Relaxed structures: Pnma PbCl2(001) on I41/a CaZnF4(112)

3 cells of PbCl2(001) on 2 of CaZnF4(112), with [100] along [1-10]; the film is strained by −2.1% and −2.8% in the plane and +2.5% along its normal. The learned potential PET-MAD placed the film on the substrate, for up to three pairs of terminations. DFT then relaxed up to 6 Å on each side of the interface, with the rest of the substrate held and the rest of the film rigid, and the same atoms of each slab alone.

The interface (24 Ca, 48 Cl, 96 F, 24 Pb and 24 Zn atoms), relaxed in r2SCAN+rVV10:
216
Lattice="0 7.4097 0 -13.1973 0 0 0 0 50.4" pbc="T T F"
F -8.842 2.463 7.06
F -2.244 2.463 7.06
F -8.806 5.483 7.513
F -2.207 5.483 7.513
F -12.595 4.019 7.819
F -5.997 4.019 7.819
F -12.656 7.206 7.832
F -6.058 7.206 7.832
Ca -7.103 1.92 8.237
Ca -0.504 1.92 8.237
Ca -10.186 3.796 8.177
Ca -3.587 3.796 8.177
Zn -7.075 5.577 8.248
Zn -0.477 5.577 8.248
F -11.32 1.848 8.534
F -4.721 1.848 8.534
Zn -10.657 0.089 8.723
Zn -4.059 0.089 8.723
F -8.764 0.435 9.078
F -2.166 0.435 9.078
F -10.899 5.695 9.229
F -4.3 5.695 9.229
F -8.281 3.531 9.481
F -1.682 3.531 9.481
F -6.97 5.888 10.188
F -0.371 5.888 10.188
F -6.72 1.526 10.495
F -0.121 1.526 10.495
F -10.787 3.479 10.671
F -4.189 3.479 10.671
F -10.711 0.287 10.934
F -4.112 0.287 10.934
Ca -8.297 0.019 11.318
Ca -1.698 0.019 11.318
Zn -11.686 1.948 11.378
Zn -5.087 1.948 11.378
Zn -8.403 3.728 11.38
Zn -1.804 3.728 11.38
Ca -11.634 5.532 11.388
Ca -5.036 5.532 11.388
F -9.288 5.397 11.749
F -2.69 5.397 11.749
F -13.183 3.922 12.12
F -6.584 3.922 12.12
F -8.918 2.055 12.187
F -2.32 2.055 12.187
F -12.927 7.131 12.53
F -6.329 7.131 12.53
F -11.531 2.131 13.281
F -4.933 2.131 13.281
F -8.87 7.186 13.647
F -2.271 7.186 13.647
F -11.28 5.279 13.651
F -4.681 5.279 13.651
F -8.557 3.929 14.108
F -1.958 3.929 14.108
Zn -12.839 0 14.438
Zn -6.24 0 14.438
Ca -9.54 1.852 14.438
Ca -2.941 1.852 14.438
Ca -12.839 3.705 14.438
Ca -6.24 3.705 14.438
Zn -9.54 5.557 14.438
Zn -2.941 5.557 14.438
F -7.223 1.629 14.769
F -0.624 1.629 14.769
F -11.098 0.278 15.226
F -4.5 0.278 15.226
F -6.91 5.781 15.229
F -0.311 5.781 15.229
F -10.847 3.426 15.596
F -4.248 3.426 15.596
F -9.451 5.835 16.347
F -2.853 5.835 16.347
F -9.2 1.574 16.717
F -2.601 1.574 16.717
F -6.79 3.481 16.713
F -0.191 3.481 16.713
F -13.076 0.224 17.174
F -6.477 0.224 17.174
Ca -10.759 0 17.504
Ca -4.16 0 17.504
Zn -7.46 1.852 17.504
Zn -0.861 1.852 17.504
Zn -10.759 3.705 17.504
Zn -4.16 3.705 17.504
Ca -7.46 5.557 17.504
Ca -0.861 5.557 17.504
F -11.741 5.333 17.834
F -5.143 5.333 17.834
F -11.429 2.076 18.295
F -4.83 2.076 18.295
F -9.018 3.983 18.291
F -2.42 3.983 18.291
F -8.767 7.131 18.662
F -2.168 7.131 18.662
F -7.371 2.131 19.413
F -0.773 2.131 19.413
F -7.074 5.186 19.777
F -0.508 5.339 19.751
F -4.633 7.164 19.808
F -11.278 7.128 19.852
F -10.964 3.934 20.256
F -4.387 3.958 20.33
Ca -12.02 1.85 20.493
Zn -2.142 0.012 20.554
Ca -5.378 1.837 20.564
Ca -8.649 3.66 20.596
Ca -2.05 3.736 20.575
Zn -5.401 5.585 20.633
Zn -8.791 7.333 20.601
Zn -12.032 5.499 20.715
F -3.051 1.676 20.896
F -9.699 1.611 20.958
F -6.949 0.15 21.225
F -0.438 0.303 21.391
F -9.257 5.666 21.449
F -2.66 5.785 21.436
F -13.191 3.701 21.65
F -6.691 3.305 21.775
F -5.15 5.958 22.517
F -11.695 6.121 22.528
F -11.879 1.729 22.679
F -5.006 1.27 22.766
F -2.294 3.369 22.93
F -9.071 3.327 23.031
F -8.868 0.231 23.101
Zn -10.079 1.768 23.382
Ca -6.671 7.331 23.503
F -2.373 0.313 23.618
Zn -0.018 3.638 23.633
Ca -13.179 0.087 23.662
Zn -3.463 1.998 23.668
Zn -6.596 3.586 23.713
Ca -3.156 5.483 23.653
F -4.678 3.777 23.832
F -7.514 5.265 23.837
F -0.88 5.388 23.833
Ca -9.841 5.534 23.767
F -11.37 3.899 24.112
F -10.914 0.474 24.606
F -7.013 1.911 24.562
F -0.53 2.091 24.687
F -3.888 1.999 25.542
Cl -4.34 6.544 25.95
Cl -8.473 6.816 26.25
Cl -12.911 6.706 26.405
Pb -1.983 1.327 26.802
Cl -6.413 4.119 26.798
Cl -1.915 4.162 26.799
Pb -6.158 1.337 26.966
Cl -10.614 4.158 27.003
Pb -10.737 1.102 27.06
Cl -12.993 2.043 28.562
Cl -8.433 2.014 28.593
Cl -4.024 2.068 28.636
Pb -4.119 5.024 28.593
Pb -12.942 4.944 28.695
Pb -8.476 4.933 28.662
Cl -1.978 6.819 29.28
Cl -6.218 6.881 29.322
Cl -10.711 6.887 29.383
Cl -10.692 3.099 30.949
Cl -6.284 3.103 30.977
Cl -1.876 3.107 31
Pb -12.886 1.149 31.521
Pb -8.487 1.149 31.521
Pb -4.088 1.149 31.521
Cl -12.887 5.562 31.733
Cl -8.488 5.562 31.733
Cl -4.089 5.562 31.733
Cl -10.686 0.283 33.166
Cl -6.287 0.283 33.166
Cl -1.888 0.283 33.166
Pb -10.687 4.696 33.38
Pb -6.288 4.696 33.38
Pb -1.889 4.696 33.38
Cl -12.886 2.75 33.958
Cl -8.487 2.75 33.958
Cl -4.088 2.75 33.958
Cl -12.884 6.456 35.583
Cl -8.485 6.456 35.583
Cl -4.086 6.456 35.583
Pb -10.685 0.994 36.162
Pb -6.286 0.994 36.162
Pb -1.887 0.994 36.162
Cl -10.685 3.988 36.376
Cl -6.286 3.988 36.376
Cl -1.887 3.988 36.376
Cl -12.885 1.856 37.809
Cl -8.486 1.856 37.809
Cl -4.087 1.856 37.809
Pb -12.885 4.853 38.02
Pb -8.486 4.853 38.02
Pb -4.087 4.853 38.02
Cl -10.684 6.786 38.575
Cl -6.285 6.786 38.575
Cl -1.886 6.786 38.575
Cl -10.682 3.14 40.241
Cl -6.283 3.14 40.241
Cl -1.884 3.14 40.241
Pb -12.884 1.169 41.002
Pb -8.485 1.169 41.002
Pb -4.086 1.169 41.002
Cl -12.888 5.652 40.986
Cl -8.489 5.652 40.986
Cl -4.09 5.652 40.986
Pb -10.687 4.693 42.523
Pb -6.288 4.693 42.523
Pb -1.888 4.693 42.523
Cl -10.685 0.343 42.643
Cl -6.286 0.343 42.643
Cl -1.887 0.343 42.643
Cl -12.886 2.972 43.283
Cl -8.487 2.972 43.283
Cl -4.088 2.972 43.283

The strained slab of Pnma PbCl2(001) alone (48 Cl and 24 Pb atoms), relaxed in r2SCAN+rVV10:
72
Lattice="0 7.4097 0 -13.1973 0 0 0 0 30.24" pbc="T T F"
Cl -12.89 6.589 6.604
Cl -8.491 6.588 6.604
Cl -4.088 6.59 6.604
Cl -10.688 3.964 7.249
Cl -1.89 3.966 7.25
Cl -6.287 3.965 7.25
Pb -10.694 0.9 7.365
Pb -6.294 0.9 7.364
Pb -1.893 0.902 7.365
Cl -12.888 1.866 8.903
Cl -8.49 1.864 8.902
Cl -4.09 1.865 8.902
Pb -12.893 4.79 8.892
Pb -8.493 4.789 8.892
Pb -4.091 4.791 8.892
Cl -10.688 6.759 9.644
Cl -6.287 6.759 9.642
Cl -1.889 6.76 9.646
Cl -10.688 3.006 11.309
Cl -6.287 3.007 11.308
Cl -1.889 3.005 11.309
Pb -12.886 1.075 11.874
Pb -8.487 1.075 11.874
Pb -4.088 1.075 11.874
Cl -12.887 5.489 12.087
Cl -8.488 5.489 12.087
Cl -4.089 5.489 12.087
Cl -10.687 0.21 13.52
Cl -6.288 0.21 13.52
Cl -1.889 0.21 13.52
Pb -10.687 4.623 13.734
Pb -6.288 4.623 13.734
Pb -1.889 4.623 13.734
Cl -12.886 2.676 14.312
Cl -8.487 2.676 14.312
Cl -4.088 2.676 14.312
Cl -12.884 6.383 15.937
Cl -8.485 6.383 15.937
Cl -4.086 6.383 15.937
Pb -10.685 0.921 16.515
Pb -6.286 0.921 16.515
Pb -1.887 0.921 16.515
Cl -10.685 3.915 16.73
Cl -6.286 3.915 16.73
Cl -1.887 3.915 16.73
Cl -12.885 1.783 18.162
Cl -8.486 1.783 18.162
Cl -4.087 1.783 18.162
Pb -12.886 4.78 18.374
Pb -8.486 4.78 18.374
Pb -4.087 4.78 18.374
Cl -10.685 6.712 18.929
Cl -6.286 6.712 18.929
Cl -1.886 6.712 18.929
Cl -10.682 3.067 20.594
Cl -6.283 3.067 20.594
Cl -1.884 3.067 20.594
Cl -12.888 5.579 21.339
Cl -8.489 5.579 21.339
Cl -4.09 5.579 21.339
Pb -12.884 1.096 21.356
Pb -8.485 1.096 21.356
Pb -4.086 1.096 21.356
Pb -10.687 4.62 22.877
Pb -6.288 4.62 22.877
Pb -1.889 4.62 22.877
Cl -10.685 0.27 22.997
Cl -6.286 0.27 22.997
Cl -1.887 0.27 22.997
Cl -12.887 2.899 23.637
Cl -8.488 2.899 23.637
Cl -4.088 2.899 23.637
